Relaxed surfaces of CoPt2 (P63mc)

Miller indices refer to the conventional cell with roughly a = 2.7 Å, c = 13.2 Å. A slab's termination, or an adsorbate's site, needn't be the most stable one. Unless it was free, the lattice is the bulk crystal's, which may come from another functional.

A (0001) slab (2 Co and 4 Pt atoms), relaxed in PBEsol with the first 2 atoms held:
6
Lattice="2.7013 0 0 -1.3507 2.3394 0 0 0 24.9106" pbc="T T F"
Pt 0 1.56 11.246
Pt 0 0 13.665
Pt 0 0 7.122
Co 1.351 0.78 9.183
Co 0 1.56 15.738
Pt 1.351 0.78 17.797

A (10-10) slab (10 Co and 20 Pt atoms), relaxed in PBEsol:
30
Lattice="2.7013 0 0 0 13.1094 0 0 0 25.917" pbc="T T F"
Pt 0 13.038 7.335
Pt 1.351 10.663 7.895
Co 1.351 2.012 8.164
Pt 0 4.116 8.652
Co 0 8.619 8.795
Pt 1.351 6.489 9.237
Pt 1.351 13.078 9.644
Pt 0 10.686 10.24
Co 0 2.081 10.289
Co 1.351 8.595 10.907
Pt 1.351 4.134 11.031
Pt 0 6.539 11.65
Pt 0 -0.001 11.938
Pt 1.351 10.674 12.558
Co 1.351 2.065 12.653
Co 0 8.618 13.265
Pt 0 4.12 13.358
Pt 1.351 6.553 13.979
Pt 1.351 13.094 14.267
Pt 0 10.688 14.884
Co 0 2.041 15.009
Co 1.351 8.635 15.627
Pt 1.351 4.131 15.676
Pt 0 6.523 16.273
Pt 0 13.043 16.68
Co 1.351 2.064 17.122
Pt 1.351 10.67 17.264
Co 0 8.567 17.752
Pt 0 4.109 18.021
Pt 1.351 6.484 18.582

A (10-12) slab (10 Co and 20 Pt atoms, net moment 0.2 μB), relaxed in PBEsol with the first 8 atoms held:
30
Lattice="2.7013 0 0 0 13.9193 0 0 0 24.4602" pbc="T T F"
Pt 1.351 2.561 10.74
Co 1.351 0.096 11.517
Pt 0 8.996 12.209
Pt 0 4.577 12.288
Co 1.351 6.793 12.251
Pt 1.351 11.536 12.288
Pt 0 1.774 12.944
Co 0 13.229 13.72
Co 1.351 1.56 7.537
Pt 0 10.59 7.806
Pt 1.351 13.027 7.849
Pt 0 6.199 7.888
Co 1.351 8.339 8.005
Pt 0 3.46 8.451
Co 0 0.843 9.354
Co 0 7.578 10.033
Pt 1.351 9.803 10.03
Pt 1.351 5.342 10.08
Pt 0 12.322 10.105
Pt 1.351 8.184 14.396
Pt 1.351 3.776 14.463
Co 0 5.997 14.49
Pt 0 10.756 14.5
Pt 1.351 1.023 15.131
Co 1.351 12.47 15.859
Co 1.351 5.246 16.501
Pt 1.351 9.826 16.632
Pt 0 3.016 16.697
Pt 0 7.407 16.661
Pt 0 0.207 17.268

A (20-23) slab (20 Co and 40 Pt atoms, net moment 0.3 μB), relaxed in PBEsol with the first 22 atoms held:
60
Lattice="2.7013 0 0 1.3507 27.1419 0 0 0 25.8353" pbc="T T F"
Co 2.701 7.909 10.848
Pt 1.351 16.836 10.816
Pt 1.351 5.702 11.065
Pt 1.351 25.908 11.63
Co 1.351 14.442 11.79
Pt 2.701 23.369 11.758
Pt 1.351 2.963 11.946
Co 1.351 21.177 11.978
Pt 2.701 18.971 12.195
Pt 1.351 12.034 12.76
Co 1.351 0.569 12.92
Pt 2.701 9.496 12.887
Co 1.351 7.304 13.108
Pt 2.701 16.231 13.076
Pt 2.701 5.098 13.325
Pt 2.701 25.303 13.89
Co 2.701 13.837 14.049
Pt 1.351 22.765 14.017
Pt 2.701 2.358 14.206
Co 2.701 20.572 14.238
Pt 1.351 18.366 14.454
Pt 2.701 11.429 15.019
Pt 2.701 24.589 7.248
Pt 1.351 27.068 7.211
Co 1.351 22.377 7.614
Co 1.351 15.579 7.704
Pt 2.701 20.232 7.679
Pt 1.351 13.16 8.213
Pt 2.701 10.728 8.37
Pt 2.701 17.546 8.461
Co 1.351 1.736 8.58
Pt 2.701 6.362 8.812
Co 1.351 8.503 8.755
Pt 2.701 26.498 9.431
Pt 1.351 23.99 9.523
Pt 2.701 3.653 9.585
Co 2.701 15.011 9.573
Co 2.701 21.78 9.701
Pt 1.351 19.554 9.932
Pt 2.701 12.641 10.52
Co 2.701 1.222 10.635
Pt 1.351 10.127 10.651
Pt 1.351 8.862 15.133
Co 1.351 27.081 15.179
Pt 1.351 15.665 15.316
Co 2.701 6.693 15.404
Pt 1.351 4.477 15.557
Co 1.351 13.252 16.236
Pt 1.351 24.602 16.22
Co 1.351 19.988 16.347
Pt 2.701 22.151 16.315
Pt 1.351 1.804 16.439
Pt 2.701 17.777 16.731
Pt 1.351 10.685 17.225
Co 2.701 26.525 17.207
Co 1.351 6.108 17.47
Pt 2.701 8.274 17.454
Pt 2.701 15.017 17.508
Pt 2.701 3.902 17.842
Pt 2.701 1.07 18.598

A (20-23) slab (20 Co and 40 Pt atoms, net moment 0.5 μB), relaxed in PBEsol with the first 24 atoms held:
60
Lattice="2.7013 0 0 1.3507 27.1419 0 0 0 24.9542" pbc="T T F"
Pt 2.701 12.639 10.5
Pt 1.351 10.101 10.628
Co 2.701 1.174 10.66
Co 2.701 7.909 10.848
Pt 1.351 16.836 10.816
Pt 1.351 5.702 11.065
Pt 1.351 25.908 11.63
Co 1.351 14.442 11.79
Pt 2.701 23.369 11.758
Pt 1.351 2.963 11.946
Co 1.351 21.177 11.978
Pt 2.701 18.971 12.195
Pt 1.351 12.034 12.76
Co 1.351 0.569 12.92
Pt 2.701 9.496 12.887
Co 1.351 7.304 13.108
Pt 2.701 16.231 13.076
Pt 2.701 5.098 13.325
Pt 2.701 25.303 13.89
Co 2.701 13.837 14.049
Pt 1.351 22.765 14.017
Pt 2.701 2.358 14.206
Co 2.701 20.572 14.238
Pt 1.351 18.366 14.454
Pt 2.701 24.578 7.246
Pt 1.351 27.042 7.179
Pt 1.351 4.239 7.536
Co 1.351 22.371 7.617
Co 1.351 15.578 7.701
Pt 2.701 20.227 7.679
Pt 1.351 13.154 8.198
Co 1.351 1.757 8.44
Pt 2.701 10.717 8.358
Pt 2.701 17.544 8.459
Pt 2.701 6.338 8.697
Co 1.351 8.473 8.763
Pt 2.701 26.513 9.414
Pt 1.351 23.988 9.523
Co 2.701 15.009 9.568
Pt 2.701 3.56 9.72
Co 2.701 21.777 9.702
Pt 1.351 19.552 9.933
Pt 2.701 11.44 15.027
Co 2.701 0.011 15.138
Pt 1.351 8.875 15.131
Pt 1.351 15.664 15.316
Co 2.701 6.708 15.389
Pt 1.351 4.474 15.512
Co 1.351 13.258 16.244
Pt 1.351 24.537 16.207
Pt 2.701 22.116 16.321
Co 1.351 19.965 16.355
Pt 1.351 1.762 16.593
Pt 2.701 17.763 16.733
Co 2.701 26.486 16.982
Pt 1.351 10.696 17.229
Co 1.351 6.13 17.431
Pt 2.701 8.287 17.449
Pt 2.701 15.021 17.514
Pt 2.701 3.907 17.742

A (10-13) slab (10 Co and 20 Pt atoms, net moment 0.5 μB), relaxed in PBEsol with the first 9 atoms held:
30
Lattice="2.7013 0 0 1.3507 14.8698 0 0 0 23.501" pbc="T T F"
Pt 2.701 11.535 10.204
Pt 2.701 3.548 11.235
Pt 2.701 0.68 11.468
Co 1.351 5.746 11.527
Pt 2.701 7.93 11.812
Co 1.351 12.997 11.871
Pt 1.351 10.431 12.266
Pt 1.351 2.444 13.297
Pt 2.701 14.445 13.531
Pt 2.701 5.801 7.128
Pt 2.701 2.974 7.408
Co 1.351 7.904 7.558
Pt 2.701 10.16 7.691
Co 2.701 0.196 7.975
Pt 1.351 12.582 8.067
Pt 1.351 4.665 9.175
Pt 1.351 1.781 9.396
Co 2.701 6.856 9.455
Pt 1.351 9.057 9.777
Co 2.701 14.069 9.771
Co 2.701 4.623 13.631
Pt 1.351 6.795 13.854
Co 2.701 11.909 13.955
Pt 2.701 9.304 14.319
Pt 2.701 1.324 15.361
Co 1.351 3.588 15.522
Pt 1.351 13.359 15.599
Co 1.351 10.882 15.75
Pt 2.701 5.7 15.987
Pt 1.351 8.101 16.306

A (20-21) slab (18 Co and 36 Pt atoms, net moment 0.1 μB), relaxed in PBEsol with the first 20 atoms held:
54
Lattice="2.7013 0 0 1.3507 26.323 0 0 0 25.4616" pbc="T T F"
Pt 2.701 10.346 11.167
Pt 1.351 19.353 11.188
Pt 1.351 3.748 11.361
Co 2.701 14.822 11.566
Co 1.351 8.224 11.761
Pt 1.351 25.882 11.77
Pt 2.701 23.403 12.332
Pt 2.701 6.088 12.353
Pt 1.351 16.805 12.526
Co 1.351 1.557 12.731
Pt 2.701 12.617 12.935
Co 1.351 21.282 12.926
Pt 1.351 10.138 13.497
Pt 2.701 19.145 13.518
Pt 2.701 3.54 13.691
Co 1.351 14.614 13.897
Co 2.701 8.016 14.091
Pt 2.701 25.674 14.1
Pt 1.351 5.88 14.683
Pt 1.351 23.195 14.662
Pt 1.351 26.25 7.212
Pt 2.701 23.819 7.676
Co 1.351 1.937 8.248
Pt 2.701 12.976 8.389
Co 1.351 21.708 8.417
Pt 1.351 10.523 8.838
Pt 2.701 19.603 8.855
Pt 2.701 3.975 8.989
Co 1.351 14.995 9.434
Pt 2.701 26.074 9.5
Co 2.701 8.402 9.603
Pt 1.351 6.253 9.938
Pt 1.351 23.627 10.022
Pt 2.701 17.055 10.101
Co 2.701 1.79 10.379
Co 2.701 21.488 10.575
Pt 1.351 12.796 10.665
Pt 2.701 16.604 14.838
Co 2.701 1.327 15.068
Pt 1.351 12.352 15.339
Co 2.701 21.089 15.278
Pt 1.351 18.92 15.785
Pt 2.701 9.94 15.855
Pt 1.351 3.385 15.987
Co 2.701 14.412 16.039
Co 1.351 7.812 16.266
Pt 1.351 25.383 16.517
Pt 2.701 5.701 17.018
Pt 2.701 22.98 17.039
Co 1.351 1.126 17.157
Pt 1.351 16.358 17.165
Co 1.351 20.842 17.405
Pt 2.701 18.673 18.065
Pt 2.701 3.028 18.236

A (10-11) slab (10 Co and 20 Pt atoms, net moment 0.1 μB), relaxed in PBEsol with the first 10 atoms held:
30
Lattice="2.7013 0 0 1.3507 13.3165 0 0 0 25.694" pbc="T T F"
Pt 1.351 3.362 11.675
Pt 1.351 12.47 11.716
Pt 2.701 9.951 12.059
Co 1.351 7.786 12.464
Co 1.351 1.059 12.848
Pt 2.701 5.606 12.868
Pt 2.701 2.951 13.978
Pt 2.701 12.059 14.019
Pt 1.351 9.54 14.362
Co 2.701 7.375 14.767
Pt 1.351 13.23 7.212
Pt 2.701 10.768 7.461
Co 1.351 8.598 8.015
Pt 2.701 6.466 8.26
Co 1.351 1.834 8.418
Pt 2.701 3.825 9.251
Pt 2.701 12.861 9.475
Pt 1.351 10.368 9.779
Co 2.701 8.177 10.147
Co 2.701 1.51 10.517
Pt 1.351 5.973 10.557
Pt 1.351 5.18 15.141
Co 2.701 0.624 15.153
Pt 1.351 2.589 16.249
Pt 1.351 11.557 16.4
Pt 2.701 9.119 16.702
Co 1.351 6.963 16.902
Co 1.351 0.241 17.22
Pt 2.701 4.798 17.466
Pt 2.701 2.043 18.461

A (10-11) slab (10 Co and 20 Pt atoms, net moment 0.3 μB), relaxed in PBEsol with the first 11 atoms held:
30
Lattice="2.7013 0 0 1.3507 13.3165 0 0 0 24.6247" pbc="T T F"
Co 1.351 1.059 10.586
Pt 2.701 5.606 10.606
Pt 2.701 2.951 11.716
Pt 2.701 12.059 11.757
Pt 1.351 9.54 12.1
Co 2.701 7.375 12.506
Co 2.701 0.648 12.889
Pt 1.351 5.195 12.909
Pt 1.351 2.54 14.019
Pt 1.351 11.648 14.06
Pt 2.701 9.129 14.403
Pt 2.701 3.843 7.21
Pt 2.701 12.804 7.225
Pt 1.351 10.358 7.508
Co 2.701 8.184 8.069
Pt 1.351 6.037 8.179
Co 2.701 1.448 8.329
Pt 1.351 3.355 9.444
Pt 1.351 12.473 9.499
Pt 2.701 9.965 9.824
Co 1.351 7.768 10.15
Co 1.351 6.978 14.823
Co 1.351 0.276 15.146
Pt 2.701 4.755 15.138
Pt 2.701 2.141 16.445
Pt 2.701 11.082 16.435
Pt 1.351 8.681 16.757
Co 2.701 6.541 16.918
Co 1.351 13.088 17.044
Pt 1.351 4.363 17.41

A (11-23) slab (16 Co and 32 Pt atoms, net moment 0.1 μB), relaxed in PBEsol with the first 18 atoms held:
48
Lattice="4.6788 0 0 2.3394 13.7213 0 0 0 23.9672" pbc="T T F"
Pt 3.119 2.332 10.336
Co 5.459 7.024 10.373
Pt 4.679 11.703 10.405
Pt 3.899 8.993 10.981
Co 6.238 13.686 11.018
Pt 4.679 4.643 11.05
Pt 0.78 1.933 11.626
Co 3.119 6.625 11.663
Pt 2.339 11.304 11.696
Pt 2.339 4.244 12.341
Pt 1.56 8.594 12.272
Co 3.899 13.287 12.308
Pt 3.119 1.534 12.917
Co 5.459 6.227 12.954
Pt 4.679 10.905 12.986
Pt 4.679 3.845 13.631
Pt 3.899 8.195 13.562
Co 6.238 12.888 13.599
Co 4.151 7.571 7.166
Pt 2.322 5.841 7.259
Pt 1.743 8.419 7.347
Co 1.794 1.098 7.553
Pt 3.049 3.249 7.788
Pt 4.726 12.488 7.885
Pt 3.976 9.817 8.283
Pt 4.672 5.44 8.397
Co 3.946 0.727 8.53
Pt 0.726 2.794 8.977
Pt 2.373 12.079 9.023
Co 3.102 7.394 9.259
Pt 6.259 9.483 9.701
Co 1.524 0.343 9.754
Pt 2.312 5.024 9.783
Pt 0.75 1.15 14.191
Co 3.081 5.84 14.22
Pt 2.34 10.419 14.259
Co 3.869 12.509 14.709
Pt 1.587 7.814 14.948
Pt 2.308 3.381 14.976
Co 5.523 5.44 15.458
Pt 3.054 0.741 15.564
Pt 4.754 10.06 15.657
Pt 3.958 7.392 16.084
Pt 4.654 2.908 16.173
Co 3.364 5.064 16.415
Pt 2.588 11.411 16.645
Pt 0.679 0.268 16.696
Co 4.978 12.318 16.765
